Relaxed structures from a DFT study of these cases:
- bis(cyclopentadienyl)dihydridomolybdenum adsorbed on a full inhibitor layer of acetic acid (bound by AcOH → C2H3O* + O* + ½ H2; 3.9 per nm²) on bare Mo(110)
- the reaction MoCp2H2 → MoH(C5H5)2* + H* (MoCp2H2 = bis(cyclopentadienyl)dihydridomolybdenum) at a full inhibitor layer of acetic acid (bound by AcOH → C2H3O* + O* + ½ H2; 3.9 per nm²) on bare Mo(110)
- bis(cyclopentadienyl)dihydridomolybdenum adsorbed on a full inhibitor layer of acetic acid (bound by AcOH → C2H3O* + O* + ½ H2; 3.9 per nm²), less one molecule per cell, on bare Mo(110)
- the reaction [O]* + MoCp2H2 → H* + [O]MoH(C5H5)2 (MoCp2H2 = bis(cyclopentadienyl)dihydridomolybdenum) at a full inhibitor layer of acetic acid (bound by AcOH → C2H3O* + O* + ½ H2; 3.9 per nm²), less one molecule per cell, on bare Mo(110)
- the reaction MoCp2H2 → MoH(C5H5)2* + H* (MoCp2H2 = bis(cyclopentadienyl)dihydridomolybdenum) at a full inhibitor layer of acetic acid (bound by AcOH → C2H3O* + O* + ½ H2; 3.9 per nm²), less one molecule per cell, on bare Mo(110)
- the reaction MoCp2H2 → C10H11Mo* + H* (by C-H scission; MoCp2H2 = bis(cyclopentadienyl)dihydridomolybdenum) at a full inhibitor layer of acetic acid (bound by AcOH → C2H3O* + O* + ½ H2; 3.9 per nm²), less one molecule per cell, on bare Mo(110)

They can include metastable forms and reference structures, such as a clean host or a free molecule. Learned potentials proposed many of the starting structures, and made any amorphous part.

A slab (C20H27Mo89O10), relaxed in r2SCAN+rVV10 with the first 44 atoms held:
146
Lattice="12.9631 0 0 -6.1003 11.8623 0 0 0 27.5" pbc="T T F"
Mo 6.482 0 6
Mo 9.15 0.539 6
Mo 11.819 1.078 6
Mo 1.525 1.618 6
Mo 4.194 2.157 6
Mo 6.863 2.696 6
Mo 9.532 3.235 6
Mo -0.762 3.774 6
Mo 1.906 4.314 6
Mo 4.575 4.853 6
Mo 7.244 5.392 6
Mo -3.05 5.931 6
Mo -0.381 6.47 6
Mo 2.288 7.01 6
Mo 4.957 7.549 6
Mo 7.625 8.088 6
Mo -2.669 8.627 6
Mo 0 9.166 6
Mo 2.669 9.706 6
Mo 5.338 10.245 6
Mo -4.957 10.784 6
Mo -2.288 11.323 6
Mo 0 0 8.223
Mo 2.669 0.539 8.223
Mo 5.338 1.078 8.223
Mo 8.007 1.618 8.223
Mo 10.676 2.157 8.223
Mo 0.381 2.696 8.223
Mo 3.05 3.235 8.223
Mo 5.719 3.774 8.223
Mo 8.388 4.314 8.223
Mo -1.906 4.853 8.223
Mo 0.763 5.392 8.223
Mo 3.431 5.931 8.223
Mo 6.1 6.47 8.223
Mo 8.769 7.01 8.223
Mo -1.525 7.549 8.223
Mo 1.144 8.088 8.223
Mo 3.813 8.627 8.223
Mo 6.482 9.166 8.223
Mo -3.813 9.706 8.223
Mo -1.144 10.245 8.223
Mo 1.525 10.784 8.223
Mo 4.194 11.323 8.223
Mo 1.887 4.32 10.438
Mo 4.609 4.85 10.444
Mo 9.905 5.917 10.421
Mo 0.016 9.147 10.365
Mo 5.337 10.259 10.429
Mo 0.385 11.833 10.41
Mo 9.162 0.559 10.49
Mo 11.839 1.07 10.467
Mo 1.53 1.62 10.465
Mo 4.173 2.162 10.466
Mo 6.858 2.715 10.466
Mo 9.522 3.253 10.511
Mo -0.751 3.753 10.456
Mo 7.267 5.416 10.473
Mo -0.38 6.471 10.47
Mo 2.32 7.027 10.456
Mo 4.981 7.547 10.499
Mo 7.608 8.101 10.491
Mo -2.657 8.626 10.484
Mo 2.675 9.705 10.457
Mo -4.914 10.781 10.456
Mo -2.284 11.338 10.482
Mo 1.457 10.752 12.545
Mo 12.922 0.056 12.59
Mo 5.398 1.079 12.635
Mo 3.087 3.268 12.617
Mo 5.723 3.812 12.608
Mo 0.777 5.416 12.561
Mo 3.4 5.883 12.617
Mo -1.506 7.626 12.608
Mo -1.133 10.265 12.637
Mo 2.641 0.581 12.744
Mo 7.932 1.582 12.685
Mo 10.627 2.244 12.672
Mo 0.234 2.773 12.706
Mo 8.375 4.317 12.718
Mo -1.841 4.906 12.664
Mo 8.862 7 12.731
Mo 1.109 8.105 12.701
Mo 3.887 8.748 12.653
Mo 6.581 9.227 12.659
Mo -3.907 9.776 12.678
Mo 4.178 11.311 12.68
Mo 6.004 6.505 12.778
O 8.667 0.01 13.799
O 9.062 2.762 13.877
O -0.26 4.361 13.904
O 1.871 6.57 13.876
O 4.351 7.133 13.919
H 2.178 9.096 13.918
C 4.587 2.331 14.131
O 11.439 0.537 14.161
C -0.552 1.519 14.237
O 9.544 5.443 14.2
C -2.435 6.438 14.187
C 8.005 8.259 14.237
O 3.226 2.02 14.284
O 6.642 7.924 14.273
C -2.086 10.993 14.333
O -3.45 11.052 14.353
H 5.935 3.711 15.146
H 3.335 5.286 15.152
Mo 2.769 7.844 15.284
H 4.604 10.252 15.344
C 5.207 2.912 15.374
C -0.096 1.762 15.641
C -1.854 6.663 15.551
H -1.209 7.547 15.561
C 8.434 8.637 15.628
H 1.984 10.75 15.645
H 0.754 2.445 15.669
H 1.151 7.745 15.702
H -3.476 8.903 15.676
C -1.516 11.279 15.694
H -0.43 11.36 15.669
H -1.242 5.797 15.822
H 5.772 2.148 15.918
H 4.443 3.336 16.029
H 7.845 9.484 15.996
C 3.92 9.697 15.968
H 4.148 0.332 16.106
H 0.199 0.815 16.106
C 3.16 5.717 16.142
H -0.914 2.197 16.225
C 2.533 9.976 16.156
H -2.643 6.782 16.297
H 8.252 7.784 16.293
H 0.984 5.189 16.404
H -1.794 10.457 16.365
C 4.255 8.603 16.811
C 1.966 5.251 16.852
H 5.299 5.737 16.865
H 5.221 8.131 16.877
C 4.258 5.546 17.092
C 2.024 9.074 17.123
C 3.08 8.225 17.525
H 1.015 9.049 17.5
C 2.318 4.922 18.129
H 2.996 7.4 18.214
C 3.749 5.097 18.275
H 1.651 4.583 18.911
H 4.311 4.898 19.179

A slab (C20H27Mo89O10), relaxed in r2SCAN+rVV10 with the first 44 atoms held:
146
Lattice="12.9631 0 0 -6.1003 11.8623 0 0 0 27.5" pbc="T T F"
Mo 6.482 0 6
Mo 9.15 0.539 6
Mo 11.819 1.078 6
Mo 1.525 1.618 6
Mo 4.194 2.157 6
Mo 6.863 2.696 6
Mo 9.532 3.235 6
Mo -0.762 3.774 6
Mo 1.906 4.314 6
Mo 4.575 4.853 6
Mo 7.244 5.392 6
Mo -3.05 5.931 6
Mo -0.381 6.47 6
Mo 2.288 7.01 6
Mo 4.957 7.549 6
Mo 7.625 8.088 6
Mo -2.669 8.627 6
Mo 0 9.166 6
Mo 2.669 9.706 6
Mo 5.338 10.245 6
Mo -4.957 10.784 6
Mo -2.288 11.323 6
Mo 0 0 8.223
Mo 2.669 0.539 8.223
Mo 5.338 1.078 8.223
Mo 8.007 1.618 8.223
Mo 10.676 2.157 8.223
Mo 0.381 2.696 8.223
Mo 3.05 3.235 8.223
Mo 5.719 3.774 8.223
Mo 8.388 4.314 8.223
Mo -1.906 4.853 8.223
Mo 0.763 5.392 8.223
Mo 3.431 5.931 8.223
Mo 6.1 6.47 8.223
Mo 8.769 7.01 8.223
Mo -1.525 7.549 8.223
Mo 1.144 8.088 8.223
Mo 3.813 8.627 8.223
Mo 6.482 9.166 8.223
Mo -3.813 9.706 8.223
Mo -1.144 10.245 8.223
Mo 1.525 10.784 8.223
Mo 4.194 11.323 8.223
Mo 6.851 2.695 10.45
Mo 1.888 4.328 10.43
Mo 4.61 4.841 10.418
Mo 7.269 5.402 10.429
Mo 0.015 9.141 10.373
Mo 5.309 10.247 10.436
Mo 0.388 11.829 10.415
Mo 9.161 0.556 10.493
Mo 11.839 1.082 10.465
Mo 1.529 1.634 10.461
Mo 4.173 2.153 10.457
Mo 9.526 3.257 10.508
Mo -0.747 3.783 10.486
Mo -3.047 5.942 10.455
Mo -0.374 6.489 10.483
Mo 2.332 7.026 10.472
Mo 4.975 7.536 10.484
Mo 7.621 8.105 10.451
Mo -2.659 8.644 10.486
Mo 2.676 9.683 10.486
Mo -4.926 10.798 10.451
Mo -2.295 11.335 10.487
Mo -0.039 0.095 12.572
Mo 3.083 3.284 12.592
Mo 5.735 3.782 12.578
Mo 0.802 5.443 12.591
Mo 3.425 5.876 12.629
Mo 6.102 6.443 12.65
Mo 6.545 9.234 12.556
Mo -1.103 10.239 12.638
Mo 1.466 10.744 12.571
Mo 5.379 1.065 12.657
Mo 7.935 1.585 12.68
Mo 10.647 2.259 12.685
Mo 0.245 2.8 12.721
Mo 8.395 4.257 12.655
Mo -1.825 4.95 12.723
Mo 8.809 7.027 12.675
Mo -1.497 7.595 12.674
Mo 1.113 8.097 12.726
Mo -3.858 9.771 12.745
Mo 4.17 11.345 12.652
Mo 2.646 0.608 12.756
Mo 3.934 8.707 12.848
O 8.653 0.025 13.802
O 4.591 6.921 13.841
O 9.072 2.753 13.879
O -0.244 4.383 13.945
O 1.968 6.591 13.921
H 2.014 9.219 13.921
O 11.422 0.551 14.146
C 4.586 2.407 14.114
O 9.583 5.393 14.09
O 7.268 7.647 14.096
C -0.555 1.525 14.234
O 3.227 2.096 14.295
C -2.713 6.653 14.266
C 7.89 8.912 14.271
O -3.306 11.121 14.344
C -1.923 11.151 14.316
H 4.804 9.476 14.413
H 5.977 3.864 14.974
C 5.173 3.164 15.281
C 4.131 9.121 15.306
H -0.687 8.746 15.388
H -0.134 6.117 15.477
Mo 2.232 8.026 15.492
C -0.121 1.748 15.65
H 0.762 2.387 15.688
C -2.868 7.005 15.717
C 7.724 9.397 15.683
H 2.976 10.997 15.674
C -1.394 11.506 15.678
H -0.311 11.632 15.669
H 4.399 3.75 15.788
H 3.075 6.653 15.932
H -2.636 8.051 15.907
H 6.688 9.692 15.874
H -4.599 10.258 15.864
H 5.652 2.482 15.993
H 9.056 6.815 16.006
H 5.317 7.373 16.004
H 4.228 0.552 16.057
H 0.111 0.789 16.125
C 0.257 6.874 16.142
C -0.006 8.26 16.071
C 3.436 10.113 16.092
H -0.93 2.227 16.212
C 4.709 8.222 16.269
H -2.235 6.378 16.352
H 7.964 8.609 16.401
H -1.655 10.697 16.374
C 0.816 8.91 17.037
C 1.249 6.659 17.127
H 0.829 9.967 17.241
H 1.65 5.701 17.416
C 3.857 9.964 17.455
C 4.621 8.826 17.564
C 1.598 7.918 17.692
H 3.551 10.611 18.267
H 2.324 8.086 18.468
H 5.024 8.401 18.473

A slab (C20H27Mo89O10), relaxed in r2SCAN+rVV10 with the first 44 atoms held:
146
Lattice="12.9631 0 0 -6.1003 11.8623 0 0 0 27.5" pbc="T T F"
Mo 6.482 0 6
Mo 9.15 0.539 6
Mo 11.819 1.078 6
Mo 1.525 1.618 6
Mo 4.194 2.157 6
Mo 6.863 2.696 6
Mo 9.532 3.235 6
Mo -0.762 3.774 6
Mo 1.906 4.314 6
Mo 4.575 4.853 6
Mo 7.244 5.392 6
Mo -3.05 5.931 6
Mo -0.381 6.47 6
Mo 2.288 7.01 6
Mo 4.957 7.549 6
Mo 7.625 8.088 6
Mo -2.669 8.627 6
Mo 0 9.166 6
Mo 2.669 9.706 6
Mo 5.338 10.245 6
Mo -4.957 10.784 6
Mo -2.288 11.323 6
Mo 0 0 8.223
Mo 2.669 0.539 8.223
Mo 5.338 1.078 8.223
Mo 8.007 1.618 8.223
Mo 10.676 2.157 8.223
Mo 0.381 2.696 8.223
Mo 3.05 3.235 8.223
Mo 5.719 3.774 8.223
Mo 8.388 4.314 8.223
Mo -1.906 4.853 8.223
Mo 0.763 5.392 8.223
Mo 3.431 5.931 8.223
Mo 6.1 6.47 8.223
Mo 8.769 7.01 8.223
Mo -1.525 7.549 8.223
Mo 1.144 8.088 8.223
Mo 3.813 8.627 8.223
Mo 6.482 9.166 8.223
Mo -3.813 9.706 8.223
Mo -1.144 10.245 8.223
Mo 1.525 10.784 8.223
Mo 4.194 11.323 8.223
Mo 1.887 4.32 10.437
Mo 4.609 4.85 10.446
Mo 9.904 5.916 10.421
Mo 0.016 9.145 10.365
Mo 5.337 10.26 10.429
Mo 0.384 11.833 10.409
Mo 9.162 0.56 10.491
Mo 11.839 1.07 10.467
Mo 1.531 1.62 10.465
Mo 4.173 2.162 10.465
Mo 6.856 2.715 10.468
Mo 9.522 3.253 10.512
Mo -0.751 3.753 10.457
Mo 7.268 5.416 10.474
Mo -0.38 6.47 10.469
Mo 2.321 7.026 10.455
Mo 4.982 7.546 10.5
Mo 7.608 8.101 10.491
Mo -2.658 8.626 10.484
Mo 2.675 9.705 10.456
Mo -4.913 10.782 10.457
Mo -2.285 11.338 10.481
Mo 1.454 10.753 12.543
Mo 12.921 0.057 12.591
Mo 5.393 1.076 12.633
Mo 3.084 3.267 12.614
Mo 5.726 3.812 12.612
Mo 0.778 5.417 12.561
Mo 3.401 5.883 12.618
Mo -1.507 7.626 12.608
Mo -1.132 10.265 12.637
Mo 2.642 0.583 12.749
Mo 7.934 1.583 12.684
Mo 10.629 2.243 12.674
Mo 0.236 2.775 12.705
Mo 8.379 4.316 12.718
Mo -1.84 4.908 12.666
Mo 8.862 7.002 12.733
Mo 1.108 8.105 12.701
Mo 3.887 8.747 12.653
Mo 6.581 9.228 12.66
Mo -3.906 9.776 12.678
Mo 4.178 11.311 12.679
Mo 6.004 6.506 12.778
O 8.666 0.005 13.798
O 9.063 2.76 13.879
O -0.258 4.361 13.904
O 1.871 6.572 13.877
O 4.351 7.133 13.92
H 2.177 9.095 13.914
C 4.585 2.327 14.124
O 11.436 0.545 14.16
C -0.55 1.523 14.236
O 9.543 5.445 14.202
C -2.435 6.437 14.188
C 8.004 8.258 14.239
O 3.225 2.028 14.291
O 6.64 7.925 14.275
C -2.077 11.006 14.333
O -3.443 11.051 14.353
H 5.932 3.746 15.094
H 3.286 5.282 15.167
C 5.224 2.932 15.346
Mo 2.771 7.852 15.284
H 4.554 10.304 15.316
C -0.101 1.769 15.643
C -1.85 6.664 15.55
H -1.212 7.552 15.559
C 8.433 8.637 15.63
H 1.926 10.739 15.643
H 0.752 2.449 15.671
H 1.159 7.73 15.717
H -3.477 8.902 15.677
C -1.511 11.306 15.692
H -0.427 11.405 15.668
H -1.228 5.802 15.815
H 5.822 2.187 15.882
C 3.89 9.733 15.946
H 4.47 3.35 16.017
H 7.845 9.485 15.997
H 4.139 0.353 16.102
H 0.188 0.822 16.113
H -0.921 2.209 16.22
C 3.184 5.735 16.157
C 2.499 9.981 16.151
H -2.636 6.774 16.301
H 8.249 7.785 16.295
H -1.775 10.481 16.366
H 1.04 5.192 16.592
H 5.369 5.807 16.721
H 5.24 8.204 16.846
C 4.262 8.653 16.79
C 2.052 5.273 16.964
C 4.351 5.603 17.029
C 2.025 9.072 17.129
C 3.107 8.251 17.522
H 1.022 9.026 17.521
C 2.501 4.976 18.218
H 3.052 7.428 18.216
C 3.937 5.175 18.255
H 1.898 4.648 19.054
H 4.564 5.011 19.122

A slab (C10H15Mo88O10), relaxed in r2SCAN+rVV10 with the first 44 atoms held:
123
Lattice="12.9631 0 0 -6.1003 11.8623 0 0 0 25" pbc="T T F"
Mo 6.482 0 6
Mo 9.15 0.539 6
Mo 11.819 1.078 6
Mo 1.525 1.618 6
Mo 4.194 2.157 6
Mo 6.863 2.696 6
Mo 9.532 3.235 6
Mo -0.762 3.774 6
Mo 1.906 4.314 6
Mo 4.575 4.853 6
Mo 7.244 5.392 6
Mo -3.05 5.931 6
Mo -0.381 6.47 6
Mo 2.288 7.01 6
Mo 4.957 7.549 6
Mo 7.625 8.088 6
Mo -2.669 8.627 6
Mo 0 9.166 6
Mo 2.669 9.706 6
Mo 5.338 10.245 6
Mo -4.957 10.784 6
Mo -2.288 11.323 6
Mo 0 0 8.223
Mo 2.669 0.539 8.223
Mo 5.338 1.078 8.223
Mo 8.007 1.618 8.223
Mo 10.676 2.157 8.223
Mo 0.381 2.696 8.223
Mo 3.05 3.235 8.223
Mo 5.719 3.774 8.223
Mo 8.388 4.314 8.223
Mo -1.906 4.853 8.223
Mo 0.763 5.392 8.223
Mo 3.431 5.931 8.223
Mo 6.1 6.47 8.223
Mo 8.769 7.01 8.223
Mo -1.525 7.549 8.223
Mo 1.144 8.088 8.223
Mo 3.813 8.627 8.223
Mo 6.482 9.166 8.223
Mo -3.813 9.706 8.223
Mo -1.144 10.245 8.223
Mo 1.525 10.784 8.223
Mo 4.194 11.323 8.223
Mo 6.856 2.697 10.426
Mo 9.91 5.925 10.45
Mo 2.282 7.02 10.44
Mo 7.629 8.105 10.434
Mo -0.014 9.173 10.421
Mo 0.392 11.83 10.414
Mo 9.167 0.559 10.504
Mo 11.816 1.064 10.474
Mo 1.526 1.605 10.472
Mo 4.186 2.164 10.456
Mo 9.484 3.268 10.451
Mo -0.757 3.737 10.47
Mo 1.905 4.338 10.464
Mo 4.586 4.851 10.457
Mo 7.239 5.417 10.467
Mo -0.385 6.463 10.487
Mo 4.946 7.537 10.463
Mo -2.665 8.612 10.463
Mo 2.679 9.711 10.465
Mo 5.363 10.283 10.452
Mo -4.925 10.796 10.483
Mo -2.286 11.31 10.487
Mo 3.882 8.71 12.528
Mo 5.403 1.105 12.61
Mo 3.049 3.233 12.629
Mo 0.818 5.404 12.588
Mo 6.107 6.493 12.564
Mo -1.524 7.597 12.622
Mo 1.154 8.08 12.641
Mo 6.51 9.115 12.582
Mo -1.145 10.285 12.612
Mo 1.467 10.715 12.583
Mo 2.643 0.624 12.697
Mo 7.938 1.549 12.677
Mo 10.648 2.175 12.702
Mo 0.285 2.712 12.662
Mo 5.722 3.774 12.672
Mo 8.428 4.211 12.651
Mo -1.789 4.868 12.681
Mo 8.867 6.943 12.679
Mo -3.827 9.646 12.729
Mo 0.039 0.05 12.786
Mo 3.457 5.923 12.769
Mo 4.211 11.229 12.761
O 5.048 5.322 13.84
O 2.577 11.853 13.817
O 9.058 2.73 13.879
O -0.215 4.283 13.893
O 1.947 6.668 13.851
O 7.288 7.531 14.036
C 4.675 2.334 14.183
O 9.513 5.42 14.17
C -2.452 6.395 14.176
C 11.785 1.367 14.294
O 3.315 2.007 14.261
C 7.868 8.814 14.275
C -3.431 10.973 14.298
O 5.476 11.85 14.336
O -4.533 11.795 14.392
H -1.54 10.653 15.277
H 6.209 3.231 15.424
C 5.192 2.838 15.505
H -1.219 7.51 15.535
C -2.561 10.978 15.518
C -0.773 1.874 15.648
H -0.614 2.949 15.649
C -1.967 6.713 15.558
C 7.609 9.15 15.715
H 4.543 3.622 15.906
H 7.695 10.216 15.905
H 3.585 0.114 15.962
H 0.139 1.372 15.99
H -1.507 5.825 16.003
H 6.6 8.825 15.985
H 5.223 2.006 16.217
H -2.803 7.032 16.188
H 11.385 1.627 16.348
H -2.949 10.28 16.268
H 8.307 8.614 16.37

A slab (C20H27Mo89O10), relaxed in r2SCAN+rVV10 with the first 44 atoms held:
146
Lattice="12.9631 0 0 -6.1003 11.8623 0 0 0 27.5" pbc="T T F"
Mo 6.482 0 6
Mo 9.15 0.539 6
Mo 11.819 1.078 6
Mo 1.525 1.618 6
Mo 4.194 2.157 6
Mo 6.863 2.696 6
Mo 9.532 3.235 6
Mo -0.762 3.774 6
Mo 1.906 4.314 6
Mo 4.575 4.853 6
Mo 7.244 5.392 6
Mo -3.05 5.931 6
Mo -0.381 6.47 6
Mo 2.288 7.01 6
Mo 4.957 7.549 6
Mo 7.625 8.088 6
Mo -2.669 8.627 6
Mo 0 9.166 6
Mo 2.669 9.706 6
Mo 5.338 10.245 6
Mo -4.957 10.784 6
Mo -2.288 11.323 6
Mo 0 0 8.223
Mo 2.669 0.539 8.223
Mo 5.338 1.078 8.223
Mo 8.007 1.618 8.223
Mo 10.676 2.157 8.223
Mo 0.381 2.696 8.223
Mo 3.05 3.235 8.223
Mo 5.719 3.774 8.223
Mo 8.388 4.314 8.223
Mo -1.906 4.853 8.223
Mo 0.763 5.392 8.223
Mo 3.431 5.931 8.223
Mo 6.1 6.47 8.223
Mo 8.769 7.01 8.223
Mo -1.525 7.549 8.223
Mo 1.144 8.088 8.223
Mo 3.813 8.627 8.223
Mo 6.482 9.166 8.223
Mo -3.813 9.706 8.223
Mo -1.144 10.245 8.223
Mo 1.525 10.784 8.223
Mo 4.194 11.323 8.223
Mo 6.857 2.683 10.423
Mo 2.329 7.003 10.436
Mo 7.64 8.087 10.413
Mo 0.007 9.138 10.396
Mo 5.307 10.264 10.387
Mo 0.384 11.837 10.4
Mo 9.139 0.543 10.494
Mo 11.827 1.085 10.467
Mo 1.527 1.619 10.452
Mo 4.186 2.154 10.468
Mo 9.516 3.255 10.504
Mo -0.749 3.774 10.477
Mo 1.91 4.335 10.458
Mo 4.612 4.85 10.46
Mo 7.253 5.421 10.482
Mo -3.044 5.937 10.473
Mo -0.366 6.488 10.503
Mo 4.956 7.549 10.469
Mo -2.665 8.63 10.486
Mo 2.661 9.677 10.465
Mo -4.943 10.782 10.452
Mo -2.307 11.328 10.486
Mo -0.044 0.089 12.567
Mo 5.374 1.128 12.621
Mo 3.021 3.182 12.603
Mo 8.427 4.195 12.631
Mo 0.836 5.383 12.59
Mo 6.146 6.492 12.609
Mo 6.463 9.2 12.588
Mo -1.251 10.293 12.606
Mo 1.44 10.734 12.604
Mo 2.631 0.601 12.746
Mo 7.91 1.584 12.696
Mo 10.651 2.217 12.691
Mo 0.249 2.775 12.723
Mo 5.681 3.768 12.681
Mo -1.801 4.919 12.72
Mo 3.468 5.995 12.701
Mo 8.79 7.085 12.739
Mo 1.183 8.073 12.749
Mo 3.882 8.706 12.675
Mo -3.957 9.705 12.666
Mo 4.092 11.359 12.652
Mo -1.495 7.545 12.758
H 5.016 9.761 13.735
O 8.638 0.034 13.839
O 5.041 5.313 13.825
O 9.079 2.715 13.894
O -0.239 4.347 13.942
O 1.953 6.456 13.996
O 11.421 0.525 14.132
O 9.583 5.315 14.057
H 0.214 10.586 14.091
C -0.585 1.523 14.232
C 4.582 2.326 14.194
O 3.213 2.004 14.311
C -2.682 6.531 14.292
O 7.381 7.092 14.295
C 7.538 8.486 14.254
O -3.656 11.029 14.313
C -2.294 11.004 14.275
C 0.789 9.557 14.435
C -0.138 8.357 14.506
H -1.246 8.657 14.452
H 3.489 8.865 14.551
H 5.459 7.071 15.334
H 5.986 3.469 15.409
C 5.164 2.756 15.519
Mo 2.486 7.789 15.517
C 7.716 9.054 15.641
C -0.163 1.751 15.652
H 0.669 2.455 15.699
H 7.44 10.107 15.661
C -1.756 11.27 15.66
H -0.697 11.518 15.678
H 3.776 5.08 15.834
C -2.715 6.738 15.78
C 0.251 7.747 15.812
C 1.404 9.738 15.756
H 5.571 1.889 16.048
C 4.658 7.093 16.049
H -4.22 8.978 16.006
H 1.912 10.649 16.04
H 3.772 0.217 16.123
H 0.149 0.804 16.107
H 9.21 6.663 16.115
H -2.31 7.702 16.081
H -1.003 2.156 16.226
H 4.391 3.2 16.153
H -0.202 6.849 16.199
H -2.153 5.942 16.281
H 7.079 8.494 16.331
H -1.904 10.368 16.268
C 3.8 6.018 16.362
C 0.864 8.748 16.628
C 4.295 8.201 16.882
H 4.775 9.167 16.897
C 2.901 6.43 17.37
C 3.231 7.778 17.715
H 0.885 8.765 17.706
H 2.112 5.834 17.802
H 2.777 8.363 18.496

A slab (C20H27Mo89O10), relaxed in r2SCAN+rVV10 with the first 44 atoms held:
146
Lattice="12.9631 0 0 -6.1003 11.8623 0 0 0 27.5" pbc="T T F"
Mo 6.482 0 6
Mo 9.15 0.539 6
Mo 11.819 1.078 6
Mo 1.525 1.618 6
Mo 4.194 2.157 6
Mo 6.863 2.696 6
Mo 9.532 3.235 6
Mo -0.762 3.774 6
Mo 1.906 4.314 6
Mo 4.575 4.853 6
Mo 7.244 5.392 6
Mo -3.05 5.931 6
Mo -0.381 6.47 6
Mo 2.288 7.01 6
Mo 4.957 7.549 6
Mo 7.625 8.088 6
Mo -2.669 8.627 6
Mo 0 9.166 6
Mo 2.669 9.706 6
Mo 5.338 10.245 6
Mo -4.957 10.784 6
Mo -2.288 11.323 6
Mo 0 0 8.223
Mo 2.669 0.539 8.223
Mo 5.338 1.078 8.223
Mo 8.007 1.618 8.223
Mo 10.676 2.157 8.223
Mo 0.381 2.696 8.223
Mo 3.05 3.235 8.223
Mo 5.719 3.774 8.223
Mo 8.388 4.314 8.223
Mo -1.906 4.853 8.223
Mo 0.763 5.392 8.223
Mo 3.431 5.931 8.223
Mo 6.1 6.47 8.223
Mo 8.769 7.01 8.223
Mo -1.525 7.549 8.223
Mo 1.144 8.088 8.223
Mo 3.813 8.627 8.223
Mo 6.482 9.166 8.223
Mo -3.813 9.706 8.223
Mo -1.144 10.245 8.223
Mo 1.525 10.784 8.223
Mo 4.194 11.323 8.223
Mo 1.531 1.614 10.449
Mo 6.866 2.684 10.431
Mo -0.738 3.753 10.426
Mo 4.602 4.838 10.446
Mo 2.322 7.006 10.446
Mo 7.645 8.109 10.439
Mo 0 9.132 10.397
Mo 5.335 10.254 10.428
Mo 0.382 11.829 10.409
Mo 9.158 0.553 10.495
Mo 11.834 1.078 10.481
Mo 4.188 2.154 10.461
Mo 9.529 3.249 10.503
Mo 1.91 4.336 10.454
Mo 7.254 5.407 10.474
Mo 9.896 5.931 10.45
Mo -0.371 6.486 10.491
Mo 4.956 7.546 10.47
Mo -2.661 8.62 10.494
Mo 2.657 9.685 10.472
Mo -4.937 10.784 10.461
Mo -2.308 11.329 10.48
Mo 6.096 6.493 12.515
Mo -0.035 0.081 12.581
Mo 5.354 1.118 12.623
Mo 3.023 3.201 12.593
Mo 0.81 5.374 12.566
Mo 6.496 9.171 12.628
Mo -1.251 10.288 12.623
Mo 1.468 10.739 12.556
Mo 2.628 0.637 12.745
Mo 7.901 1.581 12.703
Mo 10.603 2.266 12.71
Mo 0.238 2.777 12.7
Mo 5.676 3.773 12.669
Mo 8.366 4.229 12.699
Mo -1.84 4.915 12.686
Mo 3.42 6.03 12.722
Mo -1.549 7.532 12.684
Mo 3.84 8.726 12.674
Mo -3.963 9.734 12.72
Mo 4.105 11.361 12.666
Mo 8.876 6.972 12.754
Mo 1.142 8.108 12.805
H 5.004 9.778 13.718
O 8.629 0.024 13.834
O 5.029 5.323 13.791
O 9.058 2.704 13.936
O -0.233 4.34 13.917
O 1.911 6.435 14.008
O 11.433 0.499 14.141
O 7.015 7.669 14.068
H 0.036 10.623 14.147
C -0.605 1.527 14.219
C 4.587 2.351 14.184
O 3.215 2.057 14.319
C 8.147 8.487 14.251
O -3.663 11.113 14.33
C -2.298 11.066 14.277
O 8.736 5.543 14.352
C 10.093 5.46 14.398
C 0.588 9.624 14.39
C -0.252 8.352 14.497
H -1.38 8.53 14.499
H 3.349 9.085 14.513
H 6.136 3.352 15.337
H 5.385 6.844 15.27
Mo 2.496 7.862 15.418
C 5.177 2.844 15.481
C -0.167 1.768 15.632
H 0.642 2.497 15.67
C 8.411 8.648 15.719
C 1.3 9.788 15.677
C -1.751 11.35 15.66
H -0.716 11.684 15.661
H -1.306 5.242 15.84
C -2.365 5.486 15.809
C 0.204 7.777 15.798
H -3.565 9.07 15.9
H 1.796 10.709 15.949
H 4.494 3.529 15.987
C 4.612 7.088 15.97
H 3.724 0.245 16.141
H 0.182 0.829 16.078
H 5.364 1.998 16.151
H -1.011 2.144 16.221
H 3.502 5.17 16.206
H -0.217 6.879 16.219
H 8.335 7.673 16.21
H 7.672 9.318 16.172
H -2.554 6.447 16.301
H -1.807 10.434 16.262
H 10.039 4.721 16.36
H 4.989 9.252 16.412
C 3.669 6.185 16.532
C 4.429 8.352 16.616
C 0.832 8.788 16.567
C 2.926 6.865 17.518
C 3.409 8.206 17.577
H 0.94 8.785 17.641
H 2.114 6.455 18.098
H 3.048 8.985 18.229
